Relaxed surfaces of SiO2 (R32)

Miller indices refer to the conventional cell with roughly a = 7.9 Å, c = 7.9 Å. A slab's termination, or an adsorbate's site, needn't be the most stable one. Unless it was free, the lattice is the bulk crystal's, which may come from another functional.

A (11-20) slab (18 O and 9 Si atoms), relaxed in r2SCAN with the first 11 atoms held:
27
Lattice="5.2872 0 0 -1.4038 6.8203 0 0 0 25.6571" pbc="T T F"
O 4.147 0.649 10.839
O -0.263 6.171 10.839
Si 3.998 0.734 12.453
Si -0.114 6.086 12.453
O 2.644 0 12.917
O 3.942 2.271 12.926
O -0.059 4.549 12.926
O 0 0 13.112
Si -0.702 3.41 13.862
O 0.438 2.761 14.818
O 3.445 4.059 14.818
O -0.702 3.41 7.737
Si 0.381 2.857 8.9
O 1.942 3.41 8.873
Si 3.502 3.963 8.9
O 0.526 1.235 8.959
O 3.358 5.585 8.959
Si 0 0 9.877
O -0.702 3.41 10.056
Si 0.586 2.717 16.438
Si 3.301 4.149 16.437
O 0.742 1.192 16.914
O 1.876 3.57 16.877
O 3.482 5.706 16.869
O 4.511 3.291 17.086
Si -0.576 6.537 17.492
O 0.549 5.996 18.341

A (11-20) slab (18 O and 9 Si atoms), relaxed in r2SCAN with the first 9 atoms held:
27
Lattice="5.2872 0 0 -1.4038 6.8203 0 0 0 24.7014" pbc="T T F"
O 4.147 0.649 10.839
O -0.263 6.171 10.839
Si 3.998 0.734 12.453
Si -0.114 6.086 12.453
O 2.644 0 12.917
O 3.942 2.271 12.926
O -0.059 4.549 12.926
O 0 0 13.112
Si -0.702 3.41 13.862
O 0.034 3.334 7.266
O 3.85 3.486 7.266
Si 0.492 2.79 8.773
Si 3.392 4.03 8.773
O 0.577 1.187 8.949
O 3.306 5.633 8.949
O 1.942 3.41 9.075
O -0.702 3.41 9.7
Si 0 0 9.879
O 0.441 2.768 14.82
O 3.442 4.052 14.82
Si 0.586 2.672 16.434
Si 3.298 4.149 16.434
O 0.587 1.131 16.911
O 1.942 3.41 16.899
O 3.297 5.689 16.911
O -0.702 3.41 17.097
Si 0 0 17.956

A (12-32) slab (30 O and 15 Si atoms), relaxed in r2SCAN with the first 17 atoms held:
45
Lattice="6.9632 0 0 -1.0659 9.4947 0 0 0 25.2868" pbc="T T F"
Si 5.81 5.759 10.519
Si 1.35 7.548 10.685
O 0.484 8.887 10.99
O 4.831 6.919 11.094
O 1.883 2.009 11.201
O 5.697 4.476 11.508
O 2.336 7.232 11.916
Si 3.852 6.975 12.388
O 3.845 2.959 12.646
Si 2.329 2.424 12.689
Si 4.831 4.213 12.855
O 3.966 5.552 13.16
O 1.35 3.584 13.265
O 4.298 8.168 13.371
O 2.216 1.141 13.678
O 5.818 3.897 14.086
Si 0.371 3.64 14.558
O 1.706 8.521 6.79
O 6.08 2.627 7.756
Si 2.201 8.959 8.155
O 4.859 0.084 8.25
Si 5.649 1.293 8.817
Si 5.312 3.588 8.759
O 2.466 0.744 8.926
O 5.375 5.13 9.032
O 2.237 7.806 9.381
O -0.049 1.018 9.729
O 4.684 2.459 9.68
Si 1.5 0.797 10.185
O 0.347 6.277 10.449
O -0.831 9.305 14.763
Si 4.725 8.555 14.872
Si 1.342 0.921 15.051
O 4.597 0.036 15.385
O 0.59 2.318 15.43
O 0.831 4.961 15.422
O 1.634 7.535 15.513
O 4.755 7.272 15.831
Si 1.8 6.041 16.003
O 2.249 0.466 16.316
Si 2.368 8.869 16.298
O 3.002 5.692 16.926
Si 4.166 6.938 17.379
O 3.04 8.203 17.59
O 5.2 6.542 18.414
